Relaxed structures from a DFT study of a free-standing (001) film of 6 cation layers cut from polar orthorhombic (Pca21) HfO2; polar axis c, 1×2 cell, with 3 × (OH⁻ added on the positive face and H⁺ added on the negative face) per 52 Å² cell

They can include metastable forms, forms that only their symmetry keeps from distorting, and reference structures, such as a clean host or a free molecule. Many lattices were held, and may come from another functional. Learned potentials proposed many of the starting structures, and made any amorphous part.

A film (6 H, 24 Hf and 51 O atoms), relaxed in r2SCAN+rVV10:
81
Lattice="5.0147 0 0 0 10.4495 0 0 0 30.2" pbc="T T F"
H 2.915 9.841 6.991
O 2.181 9.254 7.233
H 1.076 2.233 7.385
O 1.81 1.594 7.502
O 1.621 6.352 7.466
H 0.338 7.807 7.526
O 4.833 3.478 7.982
O 4.822 8.44 8.049
O 4.209 0.588 8.313
Hf 2.856 7.592 8.442
Hf 3.399 2.327 8.718
Hf 0.973 10.286 8.653
Hf 0.718 5.107 8.754
O 4.002 6.035 9.012
O 2.254 3.869 9.667
O 2.366 9.051 9.837
O 1.923 1.197 9.988
O 1.733 6.602 9.994
O 4.294 1.986 10.644
O 0.054 9.679 10.569
O 0.074 4.551 10.786
Hf 3.258 5.425 10.976
Hf 3.37 0.143 11.128
Hf 1.093 2.789 11.225
Hf 1.002 8.027 11.334
O 4.195 7.147 11.528
O 2.603 3.935 12.321
O 2.452 9.205 12.393
O 2.104 1.352 12.48
O 1.981 6.448 12.492
O 4.49 0.612 13.056
O 0.271 3.293 13.142
O 0.289 8.486 13.344
Hf 3.471 7.623 13.542
Hf 3.554 2.389 13.636
Hf 1.222 5.006 13.816
Hf 1.23 10.285 13.794
O 4.407 5.863 14.001
O 2.655 3.821 14.898
O 2.794 9.088 14.92
O 2.309 1.232 15.002
O 2.182 6.562 15.009
O 4.7 1.93 15.572
O 0.449 9.736 15.699
O 0.486 4.532 15.839
Hf 3.672 5.38 16.047
Hf 3.721 0.175 16.198
Hf 1.428 2.75 16.306
Hf 1.427 8.019 16.342
O 4.598 7.149 16.505
O 3.011 3.933 17.441
O 2.482 1.351 17.533
O 2.381 6.448 17.543
O 2.828 9.202 17.453
O 4.862 0.651 18.108
O 0.667 3.292 18.232
O 0.66 8.497 18.34
Hf 3.875 7.617 18.551
Hf 3.934 2.418 18.718
Hf 1.549 10.271 18.85
Hf 1.647 5.004 18.916
O 4.851 5.9 19.057
O 3.162 9.092 19.93
O 2.665 1.238 20.032
O 3.075 3.821 19.982
O 2.648 6.569 20.094
O 0.062 1.871 20.77
O 0.766 9.727 20.771
O 0.824 4.444 20.897
Hf 3.969 0.081 21.23
Hf 4.146 5.526 21.183
Hf 1.854 2.734 21.287
Hf 1.953 8.049 21.423
O 0.232 7.102 21.64
O 3.183 4.085 22.453
O 3.073 9.334 22.529
O 2.712 1.423 22.643
O 2.921 6.646 22.708
H 2.373 0.648 23.114
H 2.84 4.575 23.209
H 3.535 7.219 23.185

A film (6 H, 24 Hf and 51 O atoms), relaxed in r2SCAN+rVV10:
81
Lattice="5.0147 0 0 0 10.4495 0 0 0 30.2" pbc="T T F"
H 2.908 9.882 6.987
O 2.174 9.295 7.228
H 1.069 2.274 7.379
O 1.803 1.634 7.497
O 1.615 6.392 7.462
H 0.33 7.848 7.52
O 4.826 3.519 7.975
O 4.814 8.481 8.043
O 4.204 0.629 8.304
Hf 2.849 7.632 8.437
Hf 0.966 10.326 8.648
Hf 3.393 2.367 8.712
Hf 0.711 5.147 8.75
O 3.996 6.076 9.008
O 2.248 3.909 9.663
O 2.36 9.091 9.833
O 1.918 1.237 9.983
O 1.727 6.641 9.99
O 4.289 2.026 10.638
O 0.047 9.718 10.563
O 0.068 4.591 10.781
Hf 3.253 5.465 10.972
Hf 3.364 0.183 11.123
Hf 1.087 2.829 11.22
Hf 0.997 8.067 11.33
O 4.19 7.186 11.524
O 2.597 3.975 12.316
O 2.447 9.244 12.389
O 2.099 1.392 12.475
O 1.975 6.488 12.488
O 4.485 0.652 13.05
O 0.265 3.333 13.137
O 0.284 8.526 13.339
Hf 3.466 7.663 13.538
Hf 3.549 2.429 13.632
Hf 1.217 5.046 13.812
Hf 1.225 10.324 13.79
O 4.402 5.902 13.997
O 2.65 3.86 14.893
O 2.789 9.127 14.916
O 2.304 1.272 14.998
O 2.177 6.601 15.006
O 4.696 1.969 15.566
O 0.444 9.775 15.695
O 0.481 4.571 15.835
Hf 3.667 5.42 16.042
Hf 3.716 0.215 16.194
Hf 1.423 2.79 16.301
Hf 1.423 8.059 16.339
O 4.594 7.188 16.502
O 3.007 3.973 17.437
O 2.823 9.242 17.449
O 2.478 1.391 17.529
O 2.377 6.488 17.54
O 4.858 0.691 18.104
O 0.663 3.332 18.228
O 0.655 8.538 18.336
Hf 3.871 7.657 18.547
Hf 3.93 2.458 18.714
Hf 1.545 10.311 18.846
Hf 1.643 5.044 18.913
O 4.848 5.942 19.056
O 3.157 9.132 19.927
O 2.662 1.278 20.028
O 3.072 3.861 19.978
O 2.644 6.609 20.091
O 0.059 1.91 20.766
O 0.761 9.766 20.767
O 0.82 4.484 20.894
Hf 3.965 0.121 21.227
Hf 4.143 5.566 21.18
Hf 1.85 2.774 21.283
Hf 1.949 8.089 21.421
O 0.229 7.141 21.64
O 3.182 4.123 22.449
O 3.069 9.374 22.525
O 2.708 1.463 22.639
O 2.917 6.684 22.704
H 2.369 0.69 23.113
H 2.845 4.604 23.213
H 3.53 7.255 23.184

A film (6 H, 24 Hf and 51 O atoms), relaxed in r2SCAN+rVV10:
81
Lattice="5.0147 0 0 0 10.4495 0 0 0 30.5" pbc="T T F"
H 1.302 6.743 6.982
H 2.928 9.863 7.292
O 2.258 9.204 7.542
H 1.102 2.181 7.686
O 1.798 6.292 7.674
O 1.854 1.562 7.777
O 4.869 3.484 8.31
O 4.261 0.615 8.563
O 4.927 8.431 8.674
Hf 3.093 7.73 8.837
Hf 3.405 2.306 9.01
Hf 0.953 10.197 8.976
Hf 0.723 5.095 9.112
O 3.981 5.947 9.28
O 2.262 3.863 9.979
O 2.449 9.089 10.196
O 1.955 1.205 10.286
O 1.778 6.616 10.253
O 4.308 2.004 10.948
O 0.126 9.769 10.978
O 0.103 4.57 11.087
Hf 3.258 5.42 11.273
Hf 3.387 0.169 11.47
Hf 1.113 2.77 11.522
Hf 1.013 8.033 11.607
O 4.198 7.164 11.774
O 2.61 3.939 12.623
O 2.462 9.202 12.709
O 2.109 1.359 12.791
O 1.985 6.455 12.771
O 4.484 0.623 13.403
O 0.277 3.295 13.44
O 0.291 8.479 13.632
Hf 3.472 7.634 13.831
Hf 3.56 2.406 13.953
Hf 1.222 5.014 14.106
Hf 1.232 10.277 14.094
O 4.404 5.864 14.276
O 2.652 3.832 15.2
O 2.796 9.088 15.223
O 2.3 1.238 15.307
O 2.184 6.569 15.298
O 4.688 1.951 15.893
O 0.447 9.739 15.995
O 0.484 4.543 16.128
Hf 3.671 5.389 16.34
Hf 3.72 0.184 16.496
Hf 1.426 2.761 16.607
Hf 1.43 8.024 16.64
O 4.6 7.155 16.799
O 3.01 3.945 17.739
O 2.481 1.36 17.834
O 2.383 6.457 17.838
O 2.828 9.212 17.752
O 4.862 0.657 18.409
O 0.667 3.304 18.53
O 0.662 8.504 18.636
Hf 3.877 7.625 18.848
Hf 3.935 2.426 19.013
Hf 1.551 10.279 19.149
Hf 1.65 5.013 19.216
O 4.855 5.912 19.357
O 3.165 9.099 20.228
O 2.669 1.245 20.331
O 3.08 3.828 20.279
O 2.652 6.577 20.391
O 0.067 1.878 21.068
O 0.769 9.732 21.068
O 0.829 4.452 21.195
Hf 3.973 0.089 21.528
Hf 4.151 5.534 21.481
Hf 1.858 2.741 21.585
Hf 1.957 8.057 21.722
O 0.238 7.108 21.944
O 3.193 4.089 22.749
O 3.077 9.342 22.826
O 2.715 1.431 22.942
O 2.927 6.653 23.005
H 2.376 0.656 23.413
H 2.861 4.565 23.518
H 3.542 7.225 23.481
